Relaxed structures: Im-3m Ta(110) on Cmce LaOS(110)

11 cells of Ta(110) on 2 of LaOS(110), with [3-3-1] along [1-10]; the film is strained by +2.4% and −0.9% in the plane and −0.7% along its normal. The learned potential PET-MAD placed the film on the substrate, for up to three pairs of terminations. DFT then relaxed up to 6 Å on each side of the interface, with the rest of the substrate held and the rest of the film rigid, and the same atoms of each slab alone.

The interface (La28O28S28Ta55), relaxed in r2SCAN+rVV10:
139
Lattice="0 7.23 0 -11.8452 0 0 0 0 43.2" pbc="T T F"
S -8.017 0.259 7.068
S -2.094 0.259 7.068
La -11.835 5.305 7.405
La -5.913 5.305 7.405
O -10.489 3.751 8.13
O -7.3 3.823 8.062
O -4.566 3.751 8.13
O -1.377 3.823 8.062
S -9.521 7.078 8.495
S -3.599 7.078 8.495
La -5.96 2.023 8.833
La -0.038 2.023 8.833
La -8.891 4.139 9.744
La -2.968 4.139 9.744
S -6.635 6.43 9.996
S -0.712 6.43 9.996
O -7.408 2.459 10.62
O -1.486 2.459 10.62
O -10.376 2.421 10.691
O -4.453 2.421 10.691
S -11.066 5.774 11.334
S -5.143 5.774 11.334
La -8.893 0.781 11.518
La -2.97 0.781 11.518
La -5.923 2.924 12.476
La 0 2.924 12.476
S -8.143 5.163 12.671
S -2.221 5.163 12.671
O -7.403 1.258 13.316
O -1.481 1.258 13.316
O -10.364 1.231 13.375
O -4.442 1.231 13.375
S -9.624 4.556 14.02
S -3.702 4.556 14.02
La -5.923 6.795 14.215
La 0 6.795 14.215
La -8.884 1.709 15.179
La -2.961 1.709 15.179
S -6.663 3.948 15.374
S -0.741 3.948 15.374
O -7.403 0.043 16.019
O -1.481 0.043 16.019
O -10.364 0.016 16.078
O -4.442 0.016 16.078
S -11.104 3.342 16.723
S -5.182 3.342 16.723
La -8.884 5.58 16.918
La -2.961 5.58 16.918
La -5.923 0.494 17.882
La 0 0.494 17.882
S -8.143 2.733 18.078
S -2.221 2.733 18.078
O -7.403 6.058 18.722
O -1.481 6.058 18.722
O -10.364 6.032 18.781
O -4.442 6.032 18.781
S -9.624 2.127 19.426
S -3.702 2.127 19.426
La -5.923 4.365 19.622
La 0 4.365 19.622
La -8.856 6.426 20.633
La -2.935 6.558 20.57
S -0.577 1.461 20.769
S -6.959 1.677 21.183
O -4.371 4.827 21.348
O -1.444 4.981 21.349
S -5.761 0.003 21.388
O -7.532 4.628 21.592
O -10.41 4.831 21.68
La -2.803 3.114 22.037
S -10.87 0.837 22.226
La -9.081 3.268 22.748
O -4.653 2.911 23.267
La -5.763 4.809 23.268
La -0.221 5.387 23.424
O -1.335 3.501 23.65
S -2.813 0.218 23.834
La -5.736 1.265 24.043
O -7.302 3.161 24.509
La -0.408 1.733 24.559
O -10.578 3.697 24.648
S -9.999 6.976 25.232
S -3.555 4.726 25.412
S -6.83 6.216 25.445
Ta -7.338 3.242 26.517
Ta -10.617 3.902 26.625
Ta -2.974 7.195 26.645
Ta -4.049 2.618 26.998
Ta -6.199 0.768 27.103
Ta -9.503 1.384 27.072
Ta -1.806 4.584 27.062
Ta -5.232 5.254 27.076
Ta -8.54 5.883 27.083
Ta -11.683 6.548 27.054
Ta -0.897 1.921 27.366
Ta -8.953 3.597 29.216
Ta -4.622 0.311 29.263
Ta -7.874 0.965 29.29
Ta -5.729 2.948 29.261
Ta -0.315 4.26 29.334
Ta -3.55 4.918 29.299
Ta -6.817 5.564 29.333
Ta -10.045 6.219 29.321
Ta -1.449 6.877 29.284
Ta -11.059 1.62 29.389
Ta -2.552 2.309 29.354
Ta -6.26 0.636 31.582
Ta -9.491 1.294 31.582
Ta -0.876 1.951 31.582
Ta -4.107 2.608 31.582
Ta -7.337 3.265 31.582
Ta -10.568 3.923 31.582
Ta -1.953 4.58 31.582
Ta -5.183 5.237 31.582
Ta -8.414 5.894 31.582
Ta -11.644 6.552 31.582
Ta -3.03 7.209 31.582
Ta -4.644 0.308 33.932
Ta -7.875 0.966 33.932
Ta -11.105 1.623 33.932
Ta -2.49 2.28 33.932
Ta -5.721 2.938 33.932
Ta -8.951 3.595 33.932
Ta -0.337 4.252 33.932
Ta -3.567 4.909 33.932
Ta -6.798 5.567 33.932
Ta -10.028 6.224 33.932
Ta -1.414 6.881 33.932
Ta -6.257 0.635 36.122
Ta -9.487 1.292 36.122
Ta -0.872 1.949 36.122
Ta -4.103 2.607 36.122
Ta -7.333 3.264 36.122
Ta -10.564 3.921 36.122
Ta -1.949 4.578 36.122
Ta -5.18 5.236 36.122
Ta -8.41 5.893 36.122
Ta -11.641 6.55 36.122
Ta -3.026 7.207 36.122

The strained slab of Im-3m Ta(110) alone (Ta55), relaxed in r2SCAN+rVV10:
55
Lattice="0 7.23 0 -11.8452 0 0 0 0 22.4" pbc="T T F"
Ta -6.25 0.599 6.688
Ta -9.48 1.257 6.688
Ta -0.866 1.914 6.688
Ta -4.096 2.571 6.688
Ta -7.327 3.229 6.688
Ta -10.557 3.886 6.688
Ta -1.943 4.543 6.688
Ta -5.173 5.2 6.688
Ta -8.404 5.858 6.688
Ta -11.634 6.515 6.688
Ta -3.019 7.172 6.688
Ta -4.635 0.271 8.904
Ta -7.865 0.928 8.904
Ta -11.095 1.585 8.904
Ta -2.481 2.243 8.904
Ta -5.711 2.9 8.904
Ta -8.942 3.557 8.904
Ta -0.327 4.215 8.904
Ta -3.558 4.872 8.903
Ta -6.788 5.529 8.904
Ta -10.019 6.186 8.904
Ta -1.404 6.844 8.904
Ta -6.25 0.599 11.201
Ta -9.48 1.257 11.201
Ta -0.866 1.914 11.201
Ta -4.096 2.571 11.201
Ta -7.327 3.228 11.201
Ta -10.557 3.886 11.201
Ta -1.942 4.543 11.201
Ta -5.173 5.2 11.201
Ta -8.403 5.858 11.201
Ta -11.634 6.515 11.201
Ta -3.019 7.172 11.201
Ta -4.634 0.272 13.551
Ta -7.864 0.929 13.551
Ta -11.095 1.586 13.551
Ta -2.48 2.243 13.551
Ta -5.71 2.901 13.551
Ta -8.941 3.558 13.551
Ta -0.326 4.215 13.551
Ta -3.557 4.872 13.551
Ta -6.787 5.53 13.551
Ta -10.018 6.187 13.551
Ta -1.403 6.844 13.551
Ta -6.246 0.598 15.74
Ta -9.477 1.255 15.74
Ta -0.862 1.912 15.74
Ta -4.093 2.57 15.74
Ta -7.323 3.227 15.74
Ta -10.553 3.884 15.74
Ta -1.939 4.542 15.74
Ta -5.169 5.199 15.74
Ta -8.4 5.856 15.74
Ta -11.63 6.513 15.74
Ta -3.016 7.171 15.74
